Relaxed structures from a DFT study of CH3OH adsorbed on Ir(111) precovered with 13.6 F per nm²

They can include metastable forms and reference structures, such as a clean host or a free molecule. Learned potentials proposed many of the starting structures, and made any amorphous part.

A slab (CF14H4Ir96O), relaxed in rev-vdW-DF2 with the first 64 atoms held:
116
Lattice="10.9144 0 0 -5.4572 9.4522 0 0 0 27.5" pbc="T T F"
Ir 1.364 0.788 6
Ir 4.093 0.788 6
Ir 6.822 0.788 6
Ir 9.55 0.788 6
Ir 0 3.151 6
Ir 2.729 3.151 6
Ir 5.457 3.151 6
Ir 8.186 3.151 6
Ir -1.364 5.514 6
Ir 1.364 5.514 6
Ir 4.093 5.514 6
Ir 6.822 5.514 6
Ir -2.729 7.877 6
Ir 0 7.877 6
Ir 2.729 7.877 6
Ir 5.457 7.877 6
Ir 0 0 8.228
Ir 2.729 0 8.228
Ir 5.457 0 8.228
Ir 8.186 0 8.228
Ir -1.364 2.363 8.228
Ir 1.364 2.363 8.228
Ir 4.093 2.363 8.228
Ir 6.822 2.363 8.228
Ir -2.729 4.726 8.228
Ir 0 4.726 8.228
Ir 2.729 4.726 8.228
Ir 5.457 4.726 8.228
Ir -4.093 7.089 8.228
Ir -1.364 7.089 8.228
Ir 1.364 7.089 8.228
Ir 4.093 7.089 8.228
Ir 0 1.575 10.456
Ir 2.729 1.575 10.456
Ir 5.457 1.575 10.456
Ir 8.186 1.575 10.456
Ir -1.364 3.938 10.456
Ir 1.364 3.938 10.456
Ir 4.093 3.938 10.456
Ir 6.822 3.938 10.456
Ir -2.729 6.301 10.456
Ir 0 6.301 10.456
Ir 2.729 6.301 10.456
Ir 5.457 6.301 10.456
Ir -4.093 8.665 10.456
Ir -1.364 8.665 10.456
Ir 1.364 8.665 10.456
Ir 4.093 8.665 10.456
Ir 1.364 0.788 12.684
Ir 4.093 0.788 12.684
Ir 6.822 0.788 12.684
Ir 9.55 0.788 12.684
Ir 0 3.151 12.684
Ir 2.729 3.151 12.684
Ir 5.457 3.151 12.684
Ir 8.186 3.151 12.684
Ir -1.364 5.514 12.684
Ir 1.364 5.514 12.684
Ir 4.093 5.514 12.684
Ir 6.822 5.514 12.684
Ir -2.729 7.877 12.684
Ir 0 7.877 12.684
Ir 2.729 7.877 12.684
Ir 5.457 7.877 12.684
Ir 0.009 0.002 14.942
Ir 5.451 -0.001 14.93
Ir -1.357 2.361 14.943
Ir 1.369 2.357 14.945
Ir 4.099 2.359 14.942
Ir 6.828 2.358 14.942
Ir -2.723 4.724 14.944
Ir 0.005 4.72 14.939
Ir 2.736 4.705 14.912
Ir 5.463 4.723 14.939
Ir -4.084 7.086 14.944
Ir -1.364 7.087 14.94
Ir 1.355 7.092 14.905
Ir 4.112 7.096 14.909
Ir -2.726 9.45 14.946
Ir 2.731 9.448 14.943
Ir 2.73 6.307 17.027
Ir 0.011 1.574 17.092
Ir 2.742 1.575 17.096
Ir 5.468 1.567 17.083
Ir 8.194 1.569 17.086
Ir -1.353 3.937 17.091
Ir 6.822 3.934 17.09
Ir 1.385 3.954 17.095
Ir 4.09 3.95 17.091
Ir -2.723 6.297 17.091
Ir 0.029 6.3 17.083
Ir 5.438 6.299 17.089
Ir 1.399 8.634 17.126
Ir 4.094 8.646 17.089
Ir -4.086 8.659 17.094
Ir -1.353 8.655 17.088
F 5.501 1.511 19.037
F 0.018 1.577 18.985
F 2.749 1.574 18.989
F 8.209 1.579 18.992
F -1.35 3.935 18.984
F 6.823 3.931 18.984
F 1.407 3.986 18.997
F 4.083 3.968 18.993
F -2.724 6.293 18.983
F 0.023 6.282 18.994
F 5.406 6.3 18.992
F 4.121 8.648 18.999
F -4.081 8.655 18.986
F -1.365 8.652 18.994
O 1.293 8.781 19.167
H 6.263 0.175 19.414
H 2.264 7.109 19.925
C 1.76 8.003 20.306
H 0.879 7.718 20.893
H 2.465 8.625 20.869

A slab (CF14H4Ir96O), relaxed in rev-vdW-DF2 with the first 64 atoms held:
116
Lattice="10.9144 0 0 -5.4572 9.4522 0 0 0 27.5" pbc="T T F"
Ir 1.364 0.788 6
Ir 4.093 0.788 6
Ir 6.822 0.788 6
Ir 9.55 0.788 6
Ir 0 3.151 6
Ir 2.729 3.151 6
Ir 5.457 3.151 6
Ir 8.186 3.151 6
Ir -1.364 5.514 6
Ir 1.364 5.514 6
Ir 4.093 5.514 6
Ir 6.822 5.514 6
Ir -2.729 7.877 6
Ir 0 7.877 6
Ir 2.729 7.877 6
Ir 5.457 7.877 6
Ir 0 0 8.228
Ir 2.729 0 8.228
Ir 5.457 0 8.228
Ir 8.186 0 8.228
Ir -1.364 2.363 8.228
Ir 1.364 2.363 8.228
Ir 4.093 2.363 8.228
Ir 6.822 2.363 8.228
Ir -2.729 4.726 8.228
Ir 0 4.726 8.228
Ir 2.729 4.726 8.228
Ir 5.457 4.726 8.228
Ir -4.093 7.089 8.228
Ir -1.364 7.089 8.228
Ir 1.364 7.089 8.228
Ir 4.093 7.089 8.228
Ir 0 1.575 10.456
Ir 2.729 1.575 10.456
Ir 5.457 1.575 10.456
Ir 8.186 1.575 10.456
Ir -1.364 3.938 10.456
Ir 1.364 3.938 10.456
Ir 4.093 3.938 10.456
Ir 6.822 3.938 10.456
Ir -2.729 6.301 10.456
Ir 0 6.301 10.456
Ir 2.729 6.301 10.456
Ir 5.457 6.301 10.456
Ir -4.093 8.665 10.456
Ir -1.364 8.665 10.456
Ir 1.364 8.665 10.456
Ir 4.093 8.665 10.456
Ir 1.364 0.788 12.684
Ir 4.093 0.788 12.684
Ir 6.822 0.788 12.684
Ir 9.55 0.788 12.684
Ir 0 3.151 12.684
Ir 2.729 3.151 12.684
Ir 5.457 3.151 12.684
Ir 8.186 3.151 12.684
Ir -1.364 5.514 12.684
Ir 1.364 5.514 12.684
Ir 4.093 5.514 12.684
Ir 6.822 5.514 12.684
Ir -2.729 7.877 12.684
Ir 0 7.877 12.684
Ir 2.729 7.877 12.684
Ir 5.457 7.877 12.684
Ir 9.556 2.345 14.904
Ir 1.375 2.357 14.932
Ir 4.095 2.362 14.944
Ir 6.825 2.358 14.939
Ir 0.022 4.733 14.911
Ir 2.74 4.722 14.943
Ir 5.459 4.721 14.944
Ir 8.177 4.731 14.909
Ir -4.087 7.088 14.944
Ir -1.358 7.089 14.94
Ir 1.373 7.088 14.941
Ir 4.101 7.085 14.946
Ir -5.448 9.436 14.936
Ir -2.722 9.447 14.945
Ir 0.006 9.45 14.945
Ir 2.733 9.445 14.941
Ir -1.349 3.933 17.024
Ir -0.009 1.579 17.069
Ir 2.727 1.582 17.09
Ir 5.466 1.576 17.091
Ir 8.206 1.589 17.089
Ir 1.343 3.943 17.144
Ir 4.095 3.935 17.089
Ir 6.854 3.933 17.087
Ir -2.707 6.275 17.088
Ir 0.002 6.281 17.092
Ir 2.734 6.292 17.085
Ir 5.473 6.293 17.093
Ir -4.084 8.659 17.092
Ir -1.358 8.66 17.091
Ir 1.373 8.662 17.089
Ir 4.104 8.663 17.092
F -0.01 1.551 19.04
F 2.72 1.585 19
F 5.472 1.574 18.984
F 8.232 1.62 18.991
F 4.136 3.936 18.991
F 6.892 3.932 18.988
F -2.69 6.248 18.989
F -0.021 6.291 19.001
F 2.77 6.323 18.986
F 5.481 6.29 18.986
F -4.077 8.653 18.985
F -1.357 8.661 18.983
F 1.378 8.662 18.983
F 4.106 8.664 18.984
O 0.991 3.775 19.212
H 0.67 2.821 19.338
H 2.63 3.883 20.529
C 1.599 4.241 20.463
H 1.539 5.328 20.484
H 0.973 3.801 21.252

A slab (CF14H4Ir96O), relaxed in rev-vdW-DF2 with the first 64 atoms held:
116
Lattice="10.9144 0 0 -5.4572 9.4522 0 0 0 27.5" pbc="T T F"
Ir 1.364 0.788 6
Ir 4.093 0.788 6
Ir 6.822 0.788 6
Ir 9.55 0.788 6
Ir 0 3.151 6
Ir 2.729 3.151 6
Ir 5.457 3.151 6
Ir 8.186 3.151 6
Ir -1.364 5.514 6
Ir 1.364 5.514 6
Ir 4.093 5.514 6
Ir 6.822 5.514 6
Ir -2.729 7.877 6
Ir 0 7.877 6
Ir 2.729 7.877 6
Ir 5.457 7.877 6
Ir 0 0 8.228
Ir 2.729 0 8.228
Ir 5.457 0 8.228
Ir 8.186 0 8.228
Ir -1.364 2.363 8.228
Ir 1.364 2.363 8.228
Ir 4.093 2.363 8.228
Ir 6.822 2.363 8.228
Ir -2.729 4.726 8.228
Ir 0 4.726 8.228
Ir 2.729 4.726 8.228
Ir 5.457 4.726 8.228
Ir -4.093 7.089 8.228
Ir -1.364 7.089 8.228
Ir 1.364 7.089 8.228
Ir 4.093 7.089 8.228
Ir 0 1.575 10.456
Ir 2.729 1.575 10.456
Ir 5.457 1.575 10.456
Ir 8.186 1.575 10.456
Ir -1.364 3.938 10.456
Ir 1.364 3.938 10.456
Ir 4.093 3.938 10.456
Ir 6.822 3.938 10.456
Ir -2.729 6.301 10.456
Ir 0 6.301 10.456
Ir 2.729 6.301 10.456
Ir 5.457 6.301 10.456
Ir -4.093 8.665 10.456
Ir -1.364 8.665 10.456
Ir 1.364 8.665 10.456
Ir 4.093 8.665 10.456
Ir 1.364 0.788 12.684
Ir 4.093 0.788 12.684
Ir 6.822 0.788 12.684
Ir 9.55 0.788 12.684
Ir 0 3.151 12.684
Ir 2.729 3.151 12.684
Ir 5.457 3.151 12.684
Ir 8.186 3.151 12.684
Ir -1.364 5.514 12.684
Ir 1.364 5.514 12.684
Ir 4.093 5.514 12.684
Ir 6.822 5.514 12.684
Ir -2.729 7.877 12.684
Ir 0 7.877 12.684
Ir 2.729 7.877 12.684
Ir 5.457 7.877 12.684
Ir -1.341 2.37 14.905
Ir 1.382 2.357 14.936
Ir 4.091 2.36 14.941
Ir 6.812 2.368 14.907
Ir -2.721 4.724 14.938
Ir 0.016 4.724 14.95
Ir 2.739 4.721 14.947
Ir 5.463 4.727 14.943
Ir -4.087 7.084 14.945
Ir -1.359 7.085 14.943
Ir 1.369 7.078 14.941
Ir 4.103 7.082 14.943
Ir -5.45 9.442 14.934
Ir -2.721 9.447 14.943
Ir 0.006 9.446 14.938
Ir 2.734 9.43 14.909
Ir 8.196 1.571 17.026
Ir -0.018 1.568 17.073
Ir 2.739 1.57 17.089
Ir 5.489 1.57 17.085
Ir -1.366 3.915 17.088
Ir 4.103 3.929 17.089
Ir 6.842 3.912 17.085
Ir -2.723 6.292 17.091
Ir 0.008 6.295 17.088
Ir 2.737 6.297 17.088
Ir 5.465 6.296 17.094
Ir -4.091 8.663 17.089
Ir -1.353 8.662 17.089
Ir 1.384 8.675 17.089
Ir 4.091 8.681 17.088
Ir 1.366 3.944 17.154
F 2.756 1.54 18.994
F -0.02 1.58 19.044
F 5.523 1.567 18.986
F -1.405 3.877 19.002
F 4.144 3.917 18.991
F 6.858 3.886 18.986
F -2.722 6.289 18.984
F -0.02 6.323 18.991
F 2.758 6.327 18.989
F 5.469 6.294 18.987
F -4.09 8.662 18.983
F -1.349 8.664 18.981
F 1.404 8.699 18.99
F 4.082 8.712 18.991
O 1.25 3.699 19.193
H 0.742 2.838 19.348
C 1.603 4.333 20.468
H 2.691 4.393 20.54
H 1.137 5.319 20.515
H 1.191 3.663 21.233
